Relaxed point defects in PdIrAs4 (P21/c)

Each is one defect in a periodic cell, named by the atoms that it adds and removes. Nearby atoms may have rearranged, and its site needn't be the most stable one. Unless it was free, the lattice is the bulk crystal's, which may come from another functional.

One interstitial H atom (As24HIr6Pd6), relaxed in r2SCAN+rVV10 with the lattice free:
37
Lattice="5.9901 6.0163 -0.0626 -0.0515 5.9945 5.9878 5.8919 -5.9907 5.9429" pbc="T T T"
Pd 5.969 6.01 -0.018
As 2.328 2.295 2.277
As 6.708 5.314 2.309
Ir 2.966 0.015 3.007
Pd 5.963 3.033 3.01
Ir 2.963 6.001 2.996
Pd 5.969 9.021 2.962
As 5.239 6.702 3.617
As 5.211 0.726 3.654
As 3.605 3.73 3.739
As 3.588 -2.26 3.756
H 3.85 8.05 5.009
As 8.251 0.749 5.217
As 6.637 -2.284 5.319
As 2.285 0.732 5.272
As 6.652 3.729 5.322
As 2.235 6.641 5.28
As 6.668 9.711 5.298
Pd 5.915 0.015 5.982
Ir 2.935 3.015 6.003
Ir 8.91 3.03 5.953
Pd 5.934 6.019 5.979
Ir 2.986 8.967 5.96
As 5.172 -3.692 6.646
As 5.194 2.311 6.643
As 9.535 -0.691 6.667
As 3.6 5.288 6.736
As 9.548 5.322 6.669
As 5.276 8.317 6.705
As 8.23 2.295 8.204
As 8.269 8.324 8.208
As 6.6 -0.687 8.313
As 6.62 5.318 8.315
Ir 8.864 6.049 8.935
Pd 5.889 3.016 8.975
As 5.133 0.726 9.634
As 9.512 3.786 9.603
